Relaxed structures from a DFT study of an N vacancy near the interface of Si3N4 on Si(111)

They can include metastable forms and reference structures, such as a clean host or a free molecule. Learned potentials proposed many of the starting structures, and made any amorphous part.

A periodic cell (H25N82Si172, net moment 1 μB), relaxed in r2SCAN:
279
Lattice="11.5491 0 0 0 13.3358 0 -0.9832 0.6514 26.3475" pbc="T T T"
Si 1.646 3.344 0.432
Si 7.456 6.48 0.448
Si 11.164 6.667 0.464
Si 3.638 6.914 0.553
Si 11.255 0.275 0.739
Si 5.3 3.575 0.69
Si 1.79 10.163 0.654
Si 5.697 10.19 0.723
Si 3.523 0.141 0.811
Si 9.324 10.218 0.929
Si 9.381 3.363 0.991
Si 1.669 5.657 1.146
Si 7.532 0.177 1.162
Si 11.324 8.984 1.26
Si 7.484 8.829 1.385
Si 5.462 5.741 1.51
Si 3.691 9.083 1.454
Si 1.595 12.364 1.515
Si 3.507 2.359 1.558
Si 7.286 2.469 1.605
Si 9.349 5.643 1.591
Si 5.508 12.385 1.562
Si 11.361 2.386 1.7
Si 9.46 12.393 1.818
Si 1.688 5.675 3.645
Si 11.336 9.004 3.716
Si 3.645 9.046 3.813
Si 7.459 8.969 3.789
Si 3.57 2.38 3.906
Si 7.403 2.415 3.943
Si 5.526 5.737 3.876
Si 9.368 5.701 3.927
Si 1.645 12.382 3.881
Si 5.507 12.402 3.899
Si 11.327 2.371 4.013
Si 9.443 12.377 4.095
Si 1.703 7.89 4.527
Si 3.579 4.611 4.625
Si 11.335 4.618 4.644
Si 9.409 7.939 4.617
Si 7.437 11.234 4.609
Si 3.589 11.261 4.617
Si 1.686 1.248 4.746
Si 5.499 1.284 4.708
Si 9.348 1.297 4.744
Si 7.43 4.62 4.713
Si 5.533 7.944 4.671
Si 11.346 11.194 4.698
Si 1.7 7.901 6.924
Si -0.246 4.601 7.011
Si 3.595 4.596 7.015
Si 5.521 7.949 7.026
Si 9.385 7.934 6.981
Si -0.225 11.26 7.034
Si 3.601 11.27 6.96
Si 7.42 11.269 6.981
Si 1.687 1.266 7.091
Si 5.519 1.286 7.058
Si 9.347 1.279 7.093
Si 7.449 4.614 7.056
Si 1.699 10.134 7.72
Si 9.357 10.165 7.716
Si 1.661 3.506 7.848
Si -0.23 6.819 7.753
Si 3.608 6.803 7.8
Si 7.44 6.838 7.793
Si 5.503 10.178 7.804
Si -0.256 13.507 7.841
Si 3.618 13.466 7.803
Si 5.535 3.51 7.862
Si 9.365 3.495 7.862
Si 7.411 13.485 7.863
Si 1.693 10.174 10.043
Si 9.348 10.172 10.036
Si -0.232 6.811 10.1
Si 7.416 6.828 10.143
Si 3.632 13.462 10.136
Si 1.645 3.515 10.225
Si 5.567 3.511 10.25
Si 9.346 3.474 10.24
Si 3.627 6.782 10.17
Si 5.495 10.186 10.168
Si -0.255 13.547 10.211
Si 7.397 13.483 10.258
Si -0.253 9.07 10.707
Si 3.61 2.359 10.837
Si 3.559 9.02 10.843
Si 7.441 9.062 10.847
Si 9.354 5.735 10.87
Si 1.692 12.393 10.877
Si 9.368 12.364 10.872
Si 1.681 5.751 11.007
Si -0.281 2.438 11.118
Si 5.548 5.726 11.113
Si 5.471 12.361 11.121
Si 7.441 2.348 11.165
Si -0.287 9.08 12.991
Si 3.595 2.36 13.134
Si 9.347 5.808 13.188
Si 3.468 9.048 13.156
Si 7.385 9.088 13.167
Si 9.367 12.35 13.191
Si 1.663 12.46 13.214
Si 1.766 5.807 13.394
Si 7.453 2.313 13.644
Si -0.311 2.572 13.553
Si 5.587 5.747 13.562
Si 5.392 12.324 13.565
Si 9.353 8.051 13.869
Si -0.215 11.256 13.865
Si 1.653 1.376 14.035
Si 5.422 8.103 14.023
Si 7.444 11.255 14.027
Si 3.634 4.492 14.089
Si 1.516 8.062 14.068
Si -0.262 5.037 14.2
Si 3.374 11.128 14.176
Si 9.51 1.07 14.282
Si 5.298 1.22 14.348
Si 7.625 4.665 14.343
H 7.64 11.06 15.496
N 9.664 8.225 15.587
N 5.367 8.715 15.648
N 0.114 11.215 15.606
N 1.938 1.477 15.744
N 3.518 3.905 15.698
H 7.067 2.169 15.793
N -0.552 5.875 15.816
N 1.021 8.429 15.79
N 2.976 10.462 15.816
N 9.803 13.576 15.838
N 8.083 4.822 16.039
H 9.352 9.118 15.961
N 4.76 1.252 16.081
H 6.12 8.374 16.242
Si 3.325 2.269 16.322
Si -0.44 7.617 16.309
Si 1.301 10.107 16.305
H 1.51 0.803 16.386
H -0.308 3.179 16.647
Si 9.712 5.012 16.634
Si 4.276 9.592 16.645
Si 10.924 12.392 16.631
N 7.144 2.263 16.805
N 10.265 3.387 16.828
Si 8.735 13.361 17.191
Si 7.099 3.954 17.268
Si 4.019 4.425 17.284
N 7.011 13.027 17.295
Si 5.931 1.174 17.387
N 5.627 4.636 17.512
H 3.214 7.65 17.539
H 8.162 7.853 17.531
H 3.481 12.508 17.591
H 1.996 5.48 17.69
N 5.176 10.611 17.695
N 9.639 11.902 17.652
N 0.61 13.069 17.68
N 3.636 8.533 17.819
N 3.247 2.905 17.9
N 10.82 8.161 18.039
N 0.961 10.403 17.997
N 2.938 5.564 18.056
Si 6.563 11.54 18.082
H 0.256 0.555 18.166
N 9.578 5.81 18.159
Si 9.642 2.713 18.265
N 9.373 1.04 18.416
Si 9.259 7.434 18.396
N 7.801 10.387 18.542
N 3.165 12.209 18.509
N 8.176 3.615 18.641
Si 1.497 11.945 18.666
H 10.155 5.409 18.892
N 5.135 1.47 19.025
Si 0.063 9.347 19.03
H 0.192 3.466 19.117
Si 9.216 11.219 19.133
Si 4.389 11.195 19.174
Si 4.404 8.416 19.335
N -0.586 2.883 19.396
N 6.095 8.135 19.396
Si 3.776 2.593 19.454
N 5.81 12.108 19.526
H 7.332 1.1 19.565
Si 7.317 9.269 19.685
Si 3.074 5.606 19.77
Si 8.689 0.673 19.933
H 1.737 1.611 19.938
N 8.459 7.794 19.988
N 10.311 10.153 19.997
Si 7.82 4.191 20.177
N 3.689 7.158 20.19
Si 5.529 13.633 20.213
N 4.077 4.191 20.276
N 6.63 5.426 20.287
N 1.155 9.02 20.347
N 4.071 9.87 20.277
N 8.57 12.335 20.309
N 1.407 11.964 20.383
N 2.5 1.981 20.501
Si 6.821 7.027 20.476
N 1.514 6.121 20.552
H 9.065 7.893 20.81
N 9.319 4.512 20.938
Si 2.171 7.72 20.851
Si 10.406 3.146 20.972
N 9.193 1.809 21.142
N 6.801 3.25 21.236
Si 5.529 4.421 21.217
N 7.165 9.947 21.22
Si 1.328 10.529 21.357
N 4.294 13.097 21.356
N 6.555 0.678 21.587
Si 2.619 12.687 21.565
Si 7.722 11.556 21.713
N 0.365 3.88 21.776
Si 10.194 10.092 21.778
Si 0.698 5.544 21.936
Si 7.634 1.963 21.967
Si 3.714 9.768 22.048
Si 2.211 1.633 22.208
N 6.538 7.36 22.157
N 2.688 11.093 22.328
N 2.676 8.37 22.383
Si 9.488 4.991 22.54
Si 6.555 8.988 22.545
N 0.127 10.442 22.516
N -0.803 6.179 22.554
N 9.098 11.153 22.596
Si 5.481 13.174 22.611
N 9.604 8.679 22.755
N 5.222 4.996 22.862
N 6.518 11.907 23.007
H 2.684 5.551 23.084
N 5.038 9.597 23.061
N 0.723 1.729 23.176
N 3.395 2.667 23.226
N 8.101 5.473 23.319
N 1.752 5.917 23.28
Si 0.181 3.364 23.416
N 10.026 3.536 23.395
Si 6.504 6.101 23.385
N 7.864 1.885 23.663
Si 10.493 7.464 23.652
Si 1.983 7.582 23.776
Si 8.885 9.903 23.784
Si 4.442 3.85 23.979
Si 3.384 1.143 24.116
N 0.423 8.215 24.146
N 7.26 9.532 24.076
Si 5.934 10.673 24.074
N 5.024 13.916 24.09
Si 0.176 9.949 24.174
Si 6.427 1.55 24.583
Si 9.178 2.632 24.585
Si 0.635 1.622 24.907
N 5.676 3.019 24.862
N 10.153 10.163 24.901
Si 8.39 5.677 25.003
H 3.925 8.018 24.957
H 2.024 11.19 24.964
N 0.703 3.399 25.103
N 9.696 6.865 25.133
H 6.355 3.704 25.189
N 6.765 6.42 25.15
N 2.984 7.696 25.164
H 4.953 12.268 25.246
H 3.273 5.461 25.308
N 1.119 10.845 25.26
H 10.107 11.094 25.298
N 2.204 0.925 25.408
N 10.398 1.41 25.352
N 3.876 4.651 25.375
N 5.06 11.262 25.392
N 8.595 4.01 25.59
H 7.723 13.342 25.614
H 8.135 11.274 25.846
N 7.156 0.801 25.887

A periodic cell (H25N82Si172, charge +3), relaxed in r2SCAN:
279
Lattice="11.5491 0 0 0 13.3358 0 -0.9832 0.6514 26.3475" pbc="T T T"
Si 1.637 3.361 0.416
Si 7.479 6.5 0.435
Si 11.171 6.676 0.455
Si 3.634 6.935 0.539
Si 1.804 10.169 0.635
Si 11.261 0.293 0.717
Si 5.248 3.691 0.744
Si 5.718 10.187 0.718
Si 3.55 0.154 0.812
Si 9.341 10.232 0.915
Si 9.39 3.379 0.991
Si 1.678 5.67 1.139
Si 7.538 0.179 1.18
Si 11.338 8.995 1.242
Si 7.511 8.842 1.388
Si 5.484 5.835 1.536
Si 3.706 9.102 1.451
Si 1.607 12.379 1.486
Si 3.496 2.381 1.559
Si 7.308 2.496 1.623
Si 9.364 5.66 1.593
Si 5.523 12.382 1.573
Si 11.372 2.4 1.695
Si 9.484 12.405 1.816
Si 1.69 5.684 3.633
Si 11.343 9.011 3.699
Si 3.649 9.049 3.806
Si 7.471 8.976 3.785
Si 3.57 2.395 3.905
Si 9.373 5.713 3.924
Si 5.53 5.756 3.893
Si 1.654 12.394 3.859
Si 5.51 12.403 3.905
Si 7.398 2.423 3.956
Si 11.33 2.381 4.005
Si 9.45 12.386 4.091
Si 1.71 7.899 4.521
Si 3.583 4.629 4.624
Si 11.344 4.63 4.639
Si 9.424 7.952 4.617
Si 7.45 11.241 4.608
Si 3.593 11.267 4.614
Si 1.692 1.257 4.739
Si 5.498 1.288 4.709
Si 9.357 1.307 4.739
Si 7.44 4.635 4.713
Si 5.545 7.965 4.676
Si 11.361 11.202 4.683
Si 1.702 7.903 6.913
Si -0.245 4.608 7.002
Si 3.595 4.602 7.008
Si 9.388 7.94 6.975
Si 5.525 7.958 7.024
Si -0.219 11.268 7.019
Si 3.601 11.272 6.954
Si 7.424 11.275 6.975
Si 1.688 1.272 7.08
Si 5.518 1.292 7.055
Si 9.347 1.286 7.086
Si 7.45 4.619 7.051
Si 1.708 10.137 7.717
Si 9.37 10.175 7.715
Si 1.666 3.514 7.843
Si -0.222 6.828 7.751
Si 3.616 6.814 7.796
Si 7.451 6.846 7.792
Si 5.514 10.187 7.806
Si -0.249 13.514 7.835
Si 3.624 13.471 7.8
Si 5.541 3.519 7.859
Si 9.373 3.503 7.858
Si 7.42 13.492 7.863
Si 1.693 10.175 10.035
Si 9.348 10.177 10.032
Si -0.234 6.814 10.093
Si 7.413 6.83 10.136
Si 3.633 13.461 10.128
Si 1.639 3.519 10.213
Si 5.565 3.513 10.239
Si 9.342 3.474 10.229
Si 3.626 6.783 10.159
Si 5.494 10.189 10.164
Si -0.256 13.552 10.201
Si 7.394 13.484 10.252
Si -0.241 9.078 10.716
Si 3.613 2.364 10.832
Si 3.569 9.022 10.849
Si 9.364 5.737 10.872
Si 7.453 9.065 10.851
Si 1.7 12.395 10.875
Si 9.378 12.372 10.884
Si 1.688 5.758 11.004
Si -0.276 2.444 11.119
Si 5.555 5.729 11.113
Si 5.479 12.363 11.124
Si 7.448 2.353 11.165
Si -0.299 9.085 12.994
Si 3.585 2.354 13.121
Si 9.334 5.8 13.184
Si 3.459 9.047 13.157
Si 7.378 9.081 13.165
Si 9.358 12.343 13.197
Si 1.664 12.448 13.204
Si 1.757 5.818 13.382
Si -0.317 2.574 13.544
Si 7.447 2.305 13.629
Si 5.58 5.743 13.551
Si 5.387 12.318 13.556
Si 9.361 8.05 13.883
Si -0.204 11.263 13.888
Si 1.66 1.366 14.037
Si 5.424 8.104 14.034
Si 7.449 11.247 14.04
Si 3.643 4.487 14.092
Si 1.52 8.078 14.094
Si -0.254 5.055 14.218
Si 3.383 11.127 14.193
Si 9.531 1.068 14.306
Si 5.303 1.223 14.346
Si 7.637 4.663 14.355
H 7.642 11.054 15.507
N 9.673 8.217 15.592
N 0.126 11.228 15.618
N 1.935 1.464 15.739
N 3.512 3.901 15.69
N 5.366 8.702 15.653
H 7.084 2.152 15.78
N -0.541 5.869 15.823
N 1.024 8.438 15.8
N 2.982 10.462 15.818
N 9.814 13.581 15.851
N 8.095 4.811 16.039
H 9.33 9.088 15.987
N 4.758 1.254 16.062
Si 3.317 2.263 16.318
Si -0.432 7.617 16.328
H 6.112 8.351 16.252
Si 1.308 10.118 16.328
H 1.497 0.803 16.391
Si 9.726 4.997 16.648
H -0.293 3.165 16.667
Si 4.277 9.582 16.656
Si -0.614 12.396 16.656
N 7.148 2.249 16.792
N 10.275 3.369 16.831
Si 8.731 13.349 17.195
Si 7.099 3.938 17.261
Si 4.015 4.42 17.282
N 7.008 13.012 17.273
Si 5.93 1.163 17.37
N 5.626 4.62 17.496
H 3.208 7.638 17.539
H 8.178 7.822 17.531
H 3.474 12.467 17.578
H 1.992 5.465 17.682
N 5.178 10.596 17.696
N 9.64 11.893 17.653
N 0.613 13.083 17.705
N 3.624 8.524 17.82
N 3.23 2.902 17.889
N 2.935 5.559 18.047
N 10.829 8.153 18.046
N 0.959 10.42 18.014
Si 6.571 11.519 18.067
H 0.253 0.569 18.187
N 9.601 5.792 18.169
Si 9.638 2.694 18.266
N 9.357 1.026 18.428
Si 9.27 7.414 18.409
N 7.809 10.363 18.531
N 3.172 12.196 18.51
N 8.176 3.605 18.627
Si 1.505 11.964 18.695
H 10.173 5.389 18.904
N 5.122 1.464 18.997
Si 0.07 9.345 19.038
H 0.165 3.463 19.148
Si 9.219 11.199 19.131
Si 4.4 11.191 19.183
Si 4.401 8.406 19.334
Si 3.75 2.57 19.441
N -0.6 2.854 19.411
N 6.091 8.115 19.385
N 5.834 12.095 19.509
H 7.314 1.057 19.558
Si 7.32 9.243 19.671
Si 3.06 5.6 19.762
Si 8.676 0.646 19.944
H 1.662 1.674 19.911
N 8.455 7.767 19.989
N 10.317 10.14 19.999
Si 7.812 4.182 20.159
N 3.685 7.145 20.189
Si 5.54 13.627 20.169
N 4.054 4.17 20.276
N 6.614 5.408 20.276
N 1.169 9.028 20.348
N 4.081 9.86 20.279
N 8.57 12.309 20.312
N 1.418 12.002 20.422
N 2.46 1.954 20.477
N 1.504 6.113 20.547
Si 6.808 7.008 20.47
Si 2.169 7.714 20.85
H 9.055 7.875 20.817
N 9.304 4.497 20.935
Si 10.377 3.12 20.983
N 9.161 1.781 21.168
N 6.784 3.224 21.186
Si 5.522 4.385 21.182
N 7.18 9.905 21.214
N 4.286 13.046 21.276
Si 1.343 10.534 21.369
N 6.517 0.669 21.579
Si 2.64 12.683 21.593
Si 7.744 11.503 21.704
N 0.353 3.861 21.776
Si 10.209 10.067 21.777
Si 0.698 5.527 21.932
Si 7.585 1.952 21.954
Si 3.724 9.752 22.047
Si 2.19 1.642 22.188
N 6.511 7.323 22.156
N 2.706 11.081 22.344
N 2.682 8.356 22.383
Si 9.479 4.981 22.532
Si 6.559 8.954 22.541
N 0.138 10.424 22.519
Si 5.457 13.073 22.527
N -0.798 6.148 22.569
N 9.115 11.123 22.598
N 9.617 8.652 22.751
N 5.264 4.897 22.884
H 2.705 5.576 23.021
N 6.536 11.865 22.973
N 5.047 9.571 23.059
N 0.726 1.719 23.173
N 3.374 2.599 23.174
N 8.102 5.466 23.323
N 1.769 5.9 23.267
Si 0.149 3.35 23.409
N 9.992 3.502 23.375
Si 6.511 6.081 23.394
N 7.721 1.974 23.681
Si 10.502 7.444 23.655
Si 1.99 7.565 23.769
Si 8.898 9.872 23.781
Si 4.376 3.864 23.954
N 4.971 13.734 24.002
N 7.273 9.5 24.074
Si 5.953 10.642 24.068
N 0.432 8.193 24.153
Si 0.186 9.93 24.172
Si 3.701 1.463 24.44
Si 6.363 1.374 24.545
Si 9.132 2.648 24.589
Si 0.672 1.633 24.891
H 3.896 8.133 24.95
N 10.164 10.144 24.904
H 2.041 11.169 24.94
N 5.131 2.563 24.991
Si 8.386 5.676 25.005
N 0.705 3.404 25.09
N 6.764 6.428 25.149
N 9.696 6.859 25.137
H 3.586 5.656 25.249
N 3.012 7.67 25.153
N 1.136 10.835 25.248
H 4.84 12.187 25.172
N 10.384 1.417 25.334
H 10.115 11.09 25.266
N 2.313 0.995 25.381
N 3.941 4.708 25.369
N 5.074 11.217 25.389
N 8.595 4.016 25.597
H 7.753 13.325 25.653
H 8.147 11.284 25.833
N 7.102 0.732 25.883
H 5.325 2.921 25.937

A periodic cell (H25N82Si172, charge +3), relaxed in r2SCAN:
279
Lattice="11.5491 0 0 0 13.3358 0 -0.9832 0.6514 26.3475" pbc="T T T"
Si 7.48 6.451 0.434
Si 1.642 3.326 0.462
Si 11.196 6.664 0.465
Si 3.518 0.113 0.637
Si 11.229 0.248 0.639
Si 3.678 6.949 0.574
Si 5.303 3.563 0.666
Si 1.796 10.16 0.656
Si 5.713 10.181 0.718
Si 9.428 3.321 0.869
Si 9.329 10.197 0.914
Si 7.496 0.137 1.106
Si 1.707 5.66 1.134
Si 11.338 8.978 1.255
Si 7.497 8.808 1.378
Si 3.53 2.31 1.498
Si 7.321 2.451 1.526
Si 9.384 5.604 1.547
Si 5.49 5.728 1.5
Si 3.707 9.103 1.489
Si 1.601 12.38 1.453
Si 5.477 12.377 1.537
Si 11.371 2.344 1.66
Si 9.448 12.39 1.76
Si 1.706 5.668 3.624
Si 11.344 8.993 3.701
Si 3.65 9.047 3.831
Si 7.465 8.954 3.773
Si 1.646 12.386 3.831
Si 3.578 2.349 3.853
Si 7.423 2.408 3.879
Si 5.54 5.726 3.86
Si 9.382 5.674 3.889
Si 5.49 12.394 3.872
Si 11.323 2.349 3.975
Si 9.442 12.374 4.044
Si 1.714 7.883 4.525
Si 3.598 4.59 4.594
Si 11.355 4.604 4.615
Si 9.423 7.921 4.593
Si 7.441 11.229 4.575
Si 3.584 11.269 4.617
Si 1.696 1.242 4.719
Si 5.521 1.28 4.673
Si 9.353 1.288 4.722
Si 7.448 4.605 4.687
Si 5.547 7.935 4.668
Si 11.353 11.195 4.66
Si 1.705 7.892 6.916
Si 5.529 1.286 7.026
Si -0.24 4.594 6.986
Si 3.602 4.583 6.987
Si 7.457 4.605 7.031
Si 5.529 7.941 7.017
Si 9.39 7.923 6.958
Si -0.223 11.262 7.001
Si 3.598 11.271 6.954
Si 7.422 11.267 6.951
Si 1.688 1.265 7.064
Si 9.349 1.275 7.071
Si -0.22 6.815 7.748
Si 1.704 10.132 7.711
Si 9.369 10.163 7.699
Si 1.672 3.506 7.836
Si 5.549 3.509 7.848
Si 9.379 3.492 7.849
Si 3.622 6.795 7.792
Si 7.458 6.83 7.787
Si 5.515 10.178 7.793
Si -0.247 13.507 7.827
Si 3.631 13.474 7.789
Si 7.423 13.482 7.852
Si 1.692 10.176 10.032
Si 9.35 10.176 10.023
Si -0.23 6.814 10.095
Si 7.424 6.825 10.135
Si 3.636 13.467 10.121
Si 1.643 3.523 10.212
Si 5.571 3.513 10.233
Si 9.346 3.475 10.225
Si 3.633 6.777 10.163
Si 5.498 10.187 10.156
Si 7.398 13.482 10.245
Si -0.253 13.554 10.197
Si -0.241 9.079 10.723
Si 3.616 2.368 10.832
Si 3.569 9.022 10.844
Si 7.456 9.064 10.848
Si 9.372 5.735 10.883
Si 1.702 12.398 10.871
Si 9.383 12.371 10.883
Si 1.691 5.761 11.014
Si -0.274 2.448 11.12
Si 5.568 5.727 11.119
Si 5.481 12.364 11.117
Si 7.453 2.352 11.16
Si -0.292 9.103 13.009
Si 3.588 2.373 13.123
Si 9.357 5.809 13.202
Si 3.465 9.058 13.157
Si 7.387 9.088 13.165
Si 9.364 12.351 13.202
Si 1.665 12.463 13.203
Si 1.765 5.835 13.401
Si 7.455 2.313 13.63
Si -0.312 2.584 13.554
Si 5.61 5.747 13.566
Si 5.39 12.331 13.554
Si 9.369 8.059 13.892
Si -0.201 11.283 13.908
Si 1.662 1.379 14.039
Si 5.429 8.113 14.031
Si 7.449 11.257 14.037
Si 3.656 4.509 14.093
Si 1.524 8.1 14.11
Si 3.381 11.142 14.188
Si 9.534 1.076 14.309
Si 5.304 1.24 14.34
Si -0.243 5.066 14.252
Si 7.675 4.655 14.376
H 7.64 11.06 15.504
N 9.68 8.223 15.604
N 0.132 11.268 15.644
N 1.933 1.485 15.744
N 3.525 3.926 15.694
N 5.36 8.715 15.651
H 7.115 2.114 15.795
N 1.027 8.47 15.823
N 2.977 10.488 15.819
N -0.524 5.873 15.869
N 9.822 13.623 15.874
H 9.345 9.102 15.991
N 4.756 1.277 16.059
N 8.168 4.746 16.063
Si 3.316 2.289 16.314
Si -0.422 7.635 16.345
H 6.115 8.385 16.251
H 1.485 0.845 16.406
Si 1.31 10.158 16.355
Si 4.266 9.597 16.645
Si 9.774 4.988 16.727
Si -0.615 12.43 16.688
N 7.176 2.208 16.809
H -0.203 3.163 16.81
N 10.402 3.413 17.079
Si 8.719 13.393 17.198
Si 7.138 3.898 17.269
Si 4.038 4.434 17.284
N 7 13.01 17.265
Si 5.915 1.155 17.366
N 5.659 4.576 17.501
H 3.2 7.658 17.544
H 8.186 7.862 17.537
H 3.424 12.463 17.575
H 2.027 5.498 17.662
N 5.159 10.61 17.691
N 9.625 11.921 17.663
N 3.609 8.55 17.817
N 0.592 13.123 17.766
N 3.218 2.932 17.887
N 2.963 5.592 18.047
N 10.838 8.178 18.064
N 0.959 10.472 18.051
Si 6.559 11.521 18.057
H 0.209 0.599 18.247
N 9.577 5.819 18.221
Si 9.684 2.686 18.433
Si 9.27 7.45 18.421
N 9.346 1.024 18.481
N 7.8 10.368 18.522
N 3.158 12.23 18.528
N 8.181 3.584 18.669
Si 1.496 12.022 18.767
N 5.075 1.459 18.992
H 10.106 5.421 18.989
Si 0.075 9.379 19.053
Si 9.205 11.204 19.128
Si 4.383 11.213 19.179
Si 4.406 8.445 19.321
Si 3.743 2.587 19.429
N 6.09 8.137 19.372
H 7.208 0.992 19.467
N 5.822 12.099 19.496
H 0.043 3.498 19.583
N -0.628 2.753 19.741
Si 7.312 9.263 19.674
Si 3.067 5.653 19.761
Si 8.54 0.593 19.916
H 1.686 1.577 19.994
N 8.446 7.79 20
N 10.311 10.159 20.005
Si 7.737 4.2 20.159
N 3.704 7.189 20.187
Si 5.468 13.607 20.159
N 4.003 4.194 20.294
N 6.564 5.434 20.27
N 4.081 9.889 20.28
N 8.528 12.282 20.325
N 1.175 9.083 20.372
N 2.472 1.958 20.517
Si 6.792 7.032 20.466
N 1.439 12.088 20.518
N 1.536 6.184 20.595
H 9.036 7.91 20.833
N 9.25 4.489 20.93
Si 2.203 7.786 20.859
N 8.943 1.671 21.179
Si 10.033 2.944 21.187
N 6.707 3.253 21.203
Si 5.464 4.438 21.214
N 7.159 9.914 21.22
N 4.261 12.997 21.28
Si 1.353 10.581 21.41
N 6.438 0.663 21.54
Si 7.731 11.496 21.723
Si 10.219 10.073 21.779
Si 2.673 12.7 21.77
Si 7.433 1.935 21.962
N 0.964 3.965 22.048
Si 3.751 9.791 22.047
Si 2.016 2.576 22.069
Si 0.932 5.64 22.08
N 6.523 7.337 22.156
N 2.722 8.419 22.383
N 2.707 11.069 22.41
Si 9.504 5.059 22.468
Si 6.556 8.962 22.55
N 0.13 10.465 22.537
N -0.673 6.078 22.639
N 9.105 11.097 22.602
Si 5.436 13.097 22.551
N 9.657 8.623 22.746
N 5.213 4.975 22.879
N 6.538 11.903 22.999
N 0.749 1.787 23.098
N 10.06 3.399 23.071
N 5.063 9.601 23.067
N 3.368 2.67 23.152
H 2.877 5.757 23.194
N 8.15 5.51 23.29
N 1.929 6.07 23.41
Si 6.51 6.081 23.381
Si 0.212 3.42 23.481
N 7.747 1.881 23.638
Si 10.571 7.449 23.675
Si 3.173 0.976 23.767
Si 2.082 7.726 23.832
Si 8.908 9.842 23.78
Si 4.408 3.822 23.986
N 4.872 13.871 23.963
N 7.279 9.498 24.076
Si 5.968 10.662 24.08
N 0.47 8.246 24.163
Si 0.181 9.972 24.188
Si 9.15 2.555 24.446
Si 6.285 1.461 24.54
Si 0.587 1.569 24.809
N 5.599 2.952 24.867
N 10.156 10.138 24.91
Si 8.438 5.682 24.978
H 2.024 11.213 24.97
N 0.613 3.374 25.136
H 6.326 3.61 25.142
N 6.798 6.382 25.14
N 9.742 6.863 25.132
H 3.976 8.292 25.052
N 2.137 0.853 25.232
N 10.35 1.355 25.219
N 3.061 7.885 25.218
H 4.886 12.231 25.206
H 3.206 5.425 25.3
N 1.123 10.864 25.271
H 10.076 11.077 25.284
N 3.842 4.642 25.363
N 5.081 11.245 25.391
N 8.714 3.977 25.453
H 7.575 13.195 25.536
N 7.008 0.653 25.805
H 8.133 11.237 25.828
